Relaxed surfaces of Ba2Mg5Ag5 (Pmmm)

Miller indices refer to the conventional cell with roughly a = 4.7 Å, b = 6.1 Å, c = 10.5 Å. A slab's termination, or an adsorbate's site, needn't be the most stable one. Unless it was free, the lattice is the bulk crystal's, which may come from another functional.

A (001) slab with H added as an adsorbate (Ag10Ba4HMg10), relaxed in RPBE with the first 12 atoms held:
25
Lattice="4.7131 6.2802 0 -4.7131 6.2802 0 0 0 24.7813" pbc="T T F"
Ag 0 3.14 6.955
Ag 0 9.42 6.955
Mg -2.357 4.709 7.489
Mg 2.357 4.709 7.489
Mg -2.357 7.852 7.489
Mg 2.357 7.852 7.489
Ag 0 0 8.223
Ag 0 6.28 8.223
Ba 0 3.14 10.243
Mg -2.357 6.28 10.243
Mg 2.357 6.28 10.243
Ba 0 9.42 10.243
Ag -4.7 6.265 12.146
Ag -0.013 6.265 12.146
Mg 2.357 7.887 12.893
Mg 2.357 4.748 13.005
Mg -2.357 7.854 13.005
Mg -2.357 4.74 13.15
Ag -0.004 3.212 13.779
Ag 0.004 9.492 13.779
Ag 2.357 9.222 15.501
Ag -2.357 9.381 15.453
Ba 0.109 6.39 15.68
Ba 4.604 6.39 15.68
H 2.357 7.638 16.546

A (001) slab with H added as an adsorbate (Ag10Ba4HMg10), relaxed in RPBE with the first 12 atoms held:
25
Lattice="4.7131 6.2802 0 -4.7131 6.2802 0 0 0 24.7813" pbc="T T F"
Ag 0 3.14 6.955
Ag 0 9.42 6.955
Mg -2.357 4.709 7.489
Mg 2.357 4.709 7.489
Mg -2.357 7.852 7.489
Mg 2.357 7.852 7.489
Ag 0 0 8.223
Ag 0 6.28 8.223
Ba 0 3.14 10.243
Mg -2.357 6.28 10.243
Mg 2.357 6.28 10.243
Ba 0 9.42 10.243
Ag 0.004 6.28 12.17
Ag 4.709 6.28 12.17
Mg -2.357 4.724 12.99
Mg 2.357 4.704 12.978
Mg -2.357 7.84 12.983
Mg 2.357 7.863 12.971
Ag -0.001 3.145 13.79
Ag 0.001 9.425 13.79
Ag -2.357 9.232 15.449
Ag -2.357 3.326 15.453
Ba 0.164 6.289 15.795
Ba 4.549 6.289 15.795
H 2.357 6.341 17.004

A (001) slab with H added as an adsorbate (Ag10Ba4HMg10), relaxed in RPBE with the first 12 atoms held:
25
Lattice="4.7131 6.2802 0 -4.7131 6.2802 0 0 0 24.7813" pbc="T T F"
Ag 0 3.14 6.955
Ag 0 9.42 6.955
Mg -2.357 4.709 7.489
Mg 2.357 4.709 7.489
Mg -2.357 7.852 7.489
Mg 2.357 7.852 7.489
Ag 0 0 8.223
Ag 0 6.28 8.223
Ba 0 3.14 10.243
Mg -2.357 6.28 10.243
Mg 2.357 6.28 10.243
Ba 0 9.42 10.243
Ag 0.032 6.28 12.037
Ag 4.681 6.28 12.037
Mg -2.357 4.742 13.011
Mg 2.357 4.724 12.998
Mg -2.357 7.821 13.01
Mg 2.357 7.839 12.995
Ag 0 3.142 13.753
Ag 0 9.422 13.753
H -2.357 6.282 14.372
Ag 2.357 3.263 15.479
Ag 2.357 9.299 15.478
Ba -4.645 6.282 15.572
Ba -0.068 6.282 15.572

A (001) slab with Cl added as an adsorbate (Ag10Ba4ClMg10), relaxed in RPBE with the first 12 atoms held:
25
Lattice="4.7131 6.2802 0 -4.7131 6.2802 0 0 0 24.7813" pbc="T T F"
Ag 0 3.14 6.955
Ag 0 9.42 6.955
Mg -2.357 4.709 7.489
Mg 2.357 4.709 7.489
Mg -2.357 7.852 7.489
Mg 2.357 7.852 7.489
Ag 0 0 8.223
Ag 0 6.28 8.223
Ba 0 3.14 10.243
Mg -2.357 6.28 10.243
Mg 2.357 6.28 10.243
Ba 0 9.42 10.243
Ag 0.005 6.28 12.173
Ag 4.708 6.28 12.173
Mg -2.357 4.718 12.97
Mg 2.357 4.713 13.012
Mg -2.357 7.842 12.97
Mg 2.357 7.847 13.012
Ag 0 3.14 13.793
Ag 0 9.42 13.793
Ag -2.357 3.378 15.437
Ag -2.357 9.182 15.437
Ba 0.088 6.28 15.832
Ba 4.625 6.28 15.832
Cl 2.357 6.28 17.783

A (001) slab with CO2H added as an adsorbate (Ag10Ba4CHMg10O2), relaxed in RPBE with the first 12 atoms held:
28
Lattice="4.7131 6.2802 0 -4.7131 6.2802 0 0 0 24.7813" pbc="T T F"
Ag 0 3.14 6.955
Ag 0 9.42 6.955
Mg -2.357 4.709 7.489
Mg 2.357 4.709 7.489
Mg -2.357 7.852 7.489
Mg 2.357 7.852 7.489
Ag 0 0 8.223
Ag 0 6.28 8.223
Ba 0 3.14 10.243
Mg -2.357 6.28 10.243
Mg 2.357 6.28 10.243
Ba 0 9.42 10.243
Ag 0.008 6.279 12.147
Ag 4.706 6.274 12.149
Mg -2.351 4.736 13.022
Mg 2.36 7.849 12.992
Mg -2.359 7.865 12.971
Mg 2.354 4.734 13.107
Ag 0.011 3.17 13.803
Ag -0.006 9.457 13.779
Ag 2.374 3.173 15.528
Ag 2.353 9.282 15.452
Ba -4.592 6.31 15.711
Ba -0.138 6.336 15.713
O -2.363 6.948 17.422
C -2.384 8.223 17.4
O -2.399 8.82 18.632
H -2.378 8.094 19.302

A (001) slab with CO2H added as an adsorbate (Ag10Ba4CHMg10O2), relaxed in RPBE with the first 12 atoms held:
28
Lattice="4.7131 6.2802 0 -4.7131 6.2802 0 0 0 24.7813" pbc="T T F"
Ag 0 3.14 6.955
Ag 0 9.42 6.955
Mg -2.357 4.709 7.489
Mg 2.357 4.709 7.489
Mg -2.357 7.852 7.489
Mg 2.357 7.852 7.489
Ag 0 0 8.223
Ag 0 6.28 8.223
Ba 0 3.14 10.243
Mg -2.357 6.28 10.243
Mg 2.357 6.28 10.243
Ba 0 9.42 10.243
Ag -4.704 6.272 12.147
Ag -0.009 6.272 12.147
Mg 2.357 4.729 13.013
Mg -2.357 7.85 12.975
Mg 2.357 7.863 12.969
Mg -2.357 4.729 13.119
Ag -0.013 3.168 13.794
Ag 0.013 9.448 13.794
Ag -2.357 9.259 15.44
Ag -2.357 3.198 15.562
Ba 0.126 6.319 15.709
Ba 4.588 6.319 15.709
O 2.357 6.873 17.324
C 2.357 8.141 17.379
H -2.357 3.297 18.609
O 2.357 8.605 18.68

A (001) slab with CO2H added as an adsorbate (Ag10Ba4CHMg10O2), relaxed in RPBE with the first 12 atoms held:
28
Lattice="4.7131 6.2802 0 -4.7131 6.2802 0 0 0 24.7813" pbc="T T F"
Ag 0 3.14 6.955
Ag 0 9.42 6.955
Mg -2.357 4.709 7.489
Mg 2.357 4.709 7.489
Mg -2.357 7.852 7.489
Mg 2.357 7.852 7.489
Ag 0 0 8.223
Ag 0 6.28 8.223
Ba 0 3.14 10.243
Mg -2.357 6.28 10.243
Mg 2.357 6.28 10.243
Ba 0 9.42 10.243
Ag -4.707 6.279 12.166
Ag -0.001 6.279 12.168
Mg -2.357 4.711 12.999
Mg 2.361 4.724 12.991
Mg -2.357 7.849 13
Mg 2.361 7.835 12.993
Ag 0.003 3.144 13.786
Ag 0.003 9.418 13.786
Ag 2.359 3.293 15.435
Ag 2.36 9.269 15.435
Ba -0.122 6.283 15.829
Ba -4.571 6.283 15.88
C -2.387 6.287 17.735
O -3.468 6.288 18.353
O -1.221 6.296 18.525
H -1.479 6.301 19.476

A (001) slab with CO2H added as an adsorbate (Ag10Ba4CHMg10O2), relaxed in RPBE with the first 12 atoms held:
28
Lattice="4.7131 6.2802 0 -4.7131 6.2802 0 0 0 24.7813" pbc="T T F"
Ag 0 3.14 6.955
Ag 0 9.42 6.955
Mg -2.357 4.709 7.489
Mg 2.357 4.709 7.489
Mg -2.357 7.852 7.489
Mg 2.357 7.852 7.489
Ag 0 0 8.223
Ag 0 6.28 8.223
Ba 0 3.14 10.243
Mg -2.357 6.28 10.243
Mg 2.357 6.28 10.243
Ba 0 9.42 10.243
Ag 0.004 6.281 12.17
Ag 4.707 6.282 12.166
Mg -2.361 4.725 12.972
Mg 2.36 4.716 13.011
Mg -2.361 7.841 12.972
Mg 2.36 7.851 13.01
Ag 0.002 3.147 13.791
Ag 0.002 9.42 13.791
Ag -2.352 3.358 15.429
Ag -2.351 9.214 15.428
Ba 0.103 6.285 15.82
Ba 4.603 6.285 15.912
O 2.059 6.303 17.529
O 4.072 6.327 18.545
C 2.815 6.33 18.571
H 2.304 6.359 19.56

A (001) slab with CO2H added as an adsorbate (Ag10Ba4CHMg10O2), relaxed in RPBE with the first 12 atoms held:
28
Lattice="4.7131 6.2802 0 -4.7131 6.2802 0 0 0 24.7813" pbc="T T F"
Ba 0 0 6.669
Ba 0 6.28 6.669
Ag -2.357 3.14 6.801
Ag 2.357 3.14 6.801
Ag 0 3.14 8.503
Ag 0 9.42 8.503
Mg -2.357 4.696 9.262
Mg 2.357 4.696 9.262
Mg -2.357 7.864 9.262
Mg 2.357 7.864 9.262
Ag 0 0 10.209
Ag 0 6.28 10.209
Ba 0 3.14 11.995
Mg -2.357 6.28 12.009
Ba 0 9.421 11.995
Mg 2.357 6.28 12.161
Ag 0.007 6.28 13.959
Ag 4.706 6.28 13.962
Mg -2.355 4.7 14.706
Mg -2.355 7.86 14.706
Mg 2.354 4.721 15.119
Mg 2.354 7.84 15.119
Ag 0 3.137 15.187
Ag 0 9.423 15.187
O 2.355 5.149 17.105
O 2.354 7.414 17.106
C 2.354 6.281 17.678
H 2.351 6.281 18.788

A (001) slab with H added as an adsorbate (Ag10Ba4HMg10), relaxed in r2SCAN with the first 12 atoms held:
25
Lattice="4.6185 6.1572 0 -4.6185 6.1572 0 0 0 24.6057" pbc="T T F"
Ag 0 3.079 7.047
Ag 0 9.236 7.047
Mg -2.309 4.626 7.453
Mg 2.309 4.626 7.453
Mg -2.309 7.688 7.453
Mg 2.309 7.688 7.453
Ag 0 0 8.21
Ag 0 6.157 8.21
Ba 0 3.079 10.195
Mg -2.309 6.157 10.195
Mg 2.309 6.157 10.195
Ba 0 9.236 10.195
Ag -4.606 6.17 12.056
Ag -0.012 6.17 12.056
Mg 2.309 4.58 12.785
Mg -2.309 4.619 12.894
Mg 2.309 7.653 12.899
Mg -2.309 7.676 13.035
Ag 0.001 3.016 13.649
Ag -0.001 9.173 13.649
Ag -2.309 3.102 15.24
Ag 2.309 3.267 15.29
Ba 0.097 6.062 15.545
Ba 4.521 6.062 15.545
H 2.309 4.787 16.371

A (001) slab with H added as an adsorbate (Ag10Ba4HMg10), relaxed in r2SCAN with the first 12 atoms held:
25
Lattice="4.6185 6.1572 0 -4.6185 6.1572 0 0 0 24.6057" pbc="T T F"
Ag 0 3.079 7.047
Ag 0 9.236 7.047
Mg -2.309 4.626 7.453
Mg 2.309 4.626 7.453
Mg -2.309 7.688 7.453
Mg 2.309 7.688 7.453
Ag 0 0 8.21
Ag 0 6.157 8.21
Ba 0 3.079 10.195
Mg -2.309 6.157 10.195
Mg 2.309 6.157 10.195
Ba 0 9.236 10.195
Ag -4.618 6.156 12.097
Ag 0 6.156 12.097
Mg -2.309 4.629 12.892
Mg 2.309 4.614 12.868
Mg -2.309 7.685 12.892
Mg 2.309 7.702 12.865
Ag 0 3.081 13.676
Ag 0 9.239 13.676
Ag -2.309 3.201 15.241
Ag -2.309 9.111 15.241
Ba 0.13 6.156 15.683
Ba 4.489 6.156 15.683
H 2.309 6.22 16.827

A (001) slab with H added as an adsorbate (Ag10Ba4HMg10), relaxed in r2SCAN with the first 12 atoms held:
25
Lattice="4.6185 6.1572 0 -4.6185 6.1572 0 0 0 24.6057" pbc="T T F"
Ag 0 3.079 7.047
Ag 0 9.236 7.047
Mg -2.309 4.626 7.453
Mg 2.309 4.626 7.453
Mg -2.309 7.688 7.453
Mg 2.309 7.688 7.453
Ag 0 0 8.21
Ag 0 6.157 8.21
Ba 0 3.079 10.195
Mg -2.309 6.157 10.195
Mg 2.309 6.157 10.195
Ba 0 9.236 10.195
Ag -0.024 0.139 12.072
Ag -0.024 6.018 12.07
Mg -2.454 4.642 12.935
Mg 2.395 4.643 12.924
Mg -2.22 7.676 12.926
Mg 2.161 7.677 12.935
Ag -0.058 3.079 13.426
Ag -0.08 9.244 13.841
Ag 2.201 3.09 15.305
Ag 2.291 9.237 15.265
Ba 0.037 0.348 15.577
Ba 0.038 5.806 15.581
H 1.009 3.086 16.595

A (001) slab with Cl added as an adsorbate (Ag10Ba4ClMg10), relaxed in r2SCAN with the first 12 atoms held:
25
Lattice="4.6185 6.1572 0 -4.6185 6.1572 0 0 0 24.6057" pbc="T T F"
Ag 0 3.079 7.047
Ag 0 9.236 7.047
Mg -2.309 4.626 7.453
Mg 2.309 4.626 7.453
Mg -2.309 7.688 7.453
Mg 2.309 7.688 7.453
Ag 0 0 8.21
Ag 0 6.157 8.21
Ba 0 3.079 10.195
Mg -2.309 6.157 10.195
Mg 2.309 6.157 10.195
Ba 0 9.236 10.195
Ag 0 0 12.091
Ag 0 6.157 12.091
Mg -2.309 4.627 12.875
Mg 2.309 4.626 12.897
Mg -2.309 7.687 12.875
Mg 2.309 7.688 12.897
Ag 0 3.079 13.673
Ag 0 9.236 13.673
Ag -2.309 3.231 15.23
Ag -2.309 9.083 15.23
Ba 0.071 6.157 15.694
Ba 4.547 6.157 15.694
Cl 2.309 6.157 17.623

A (001) slab with Cl added as an adsorbate (Ag10Ba4ClMg10), relaxed in r2SCAN with the first 12 atoms held:
25
Lattice="4.6185 6.1572 0 -4.6185 6.1572 0 0 0 24.6057" pbc="T T F"
Ba 0 0 6.604
Ba 0 6.157 6.604
Ag -2.309 3.079 6.842
Ag 2.309 3.079 6.842
Ag 0 3.079 8.452
Ag 0 9.236 8.452
Mg -2.309 4.602 9.197
Mg 2.309 4.602 9.197
Mg -2.309 7.712 9.197
Mg 2.309 7.712 9.197
Ag 0 0 10.126
Ag 0 6.157 10.126
Ba -0.02 3.099 11.874
Mg -2.214 6.158 11.894
Ba -0.018 9.216 11.875
Mg 2.202 6.157 12.052
Ag -4.569 6.158 13.369
Ag -0.107 6.16 13.86
Mg -2.541 4.571 14.598
Mg -2.542 7.748 14.597
Mg 2.808 4.627 14.934
Mg 2.809 7.693 14.933
Ag 0.128 3.597 14.993
Ag 0.128 8.723 14.994
Cl 2.643 6.161 16.771

A (001) slab with CO2H added as an adsorbate (Ag10Ba4CHMg10O2), relaxed in r2SCAN with the first 12 atoms held:
28
Lattice="4.6185 6.1572 0 -4.6185 6.1572 0 0 0 24.6057" pbc="T T F"
Ag 0 3.079 7.047
Ag 0 9.236 7.047
Mg -2.309 4.626 7.453
Mg 2.309 4.626 7.453
Mg -2.309 7.688 7.453
Mg 2.309 7.688 7.453
Ag 0 0 8.21
Ag 0 6.157 8.21
Ba 0 3.079 10.195
Mg -2.309 6.157 10.195
Mg 2.309 6.157 10.195
Ba 0 9.236 10.195
Ag 0.009 6.214 12.062
Ag 0.002 12.262 12.069
Mg -2.254 4.607 12.872
Mg 2.266 4.621 12.89
Mg -2.342 7.665 12.9
Mg 2.345 7.675 12.977
Ag 0 9.231 13.584
Ag -0.006 3.036 13.714
Ag 2.323 3.131 15.231
Ag 2.263 9.191 15.305
Ba -0.031 6.351 15.633
Ba 0.133 12.108 15.619
C -1.951 4.424 16.993
H -0.31 3.445 17.222
O -2.369 5.587 17.188
O -0.668 4.295 17.53

A (001) slab with CO2H added as an adsorbate (Ag10Ba4CHMg10O2), relaxed in r2SCAN with the first 12 atoms held:
28
Lattice="4.6185 6.1572 0 -4.6185 6.1572 0 0 0 24.6057" pbc="T T F"
Ag 0 3.079 7.047
Ag 0 9.236 7.047
Mg -2.309 4.626 7.453
Mg 2.309 4.626 7.453
Mg -2.309 7.688 7.453
Mg 2.309 7.688 7.453
Ag 0 0 8.21
Ag 0 6.157 8.21
Ba 0 3.079 10.195
Mg -2.309 6.157 10.195
Mg 2.309 6.157 10.195
Ba 0 9.236 10.195
Ag 0.002 6.157 12.097
Ag 4.615 6.158 12.082
Mg -2.316 4.634 12.877
Mg 2.316 4.624 12.893
Mg -2.315 7.681 12.878
Mg 2.315 7.691 12.893
Ag 0.003 3.089 13.67
Ag 0.002 9.227 13.67
Ag -2.304 3.217 15.223
Ag -2.305 9.093 15.226
Ba 0.108 6.157 15.692
Ba 4.513 6.156 15.77
O 2.095 6.133 17.316
C 2.808 6.082 18.373
O 4.05 6.083 18.384
H 2.269 6.033 19.336
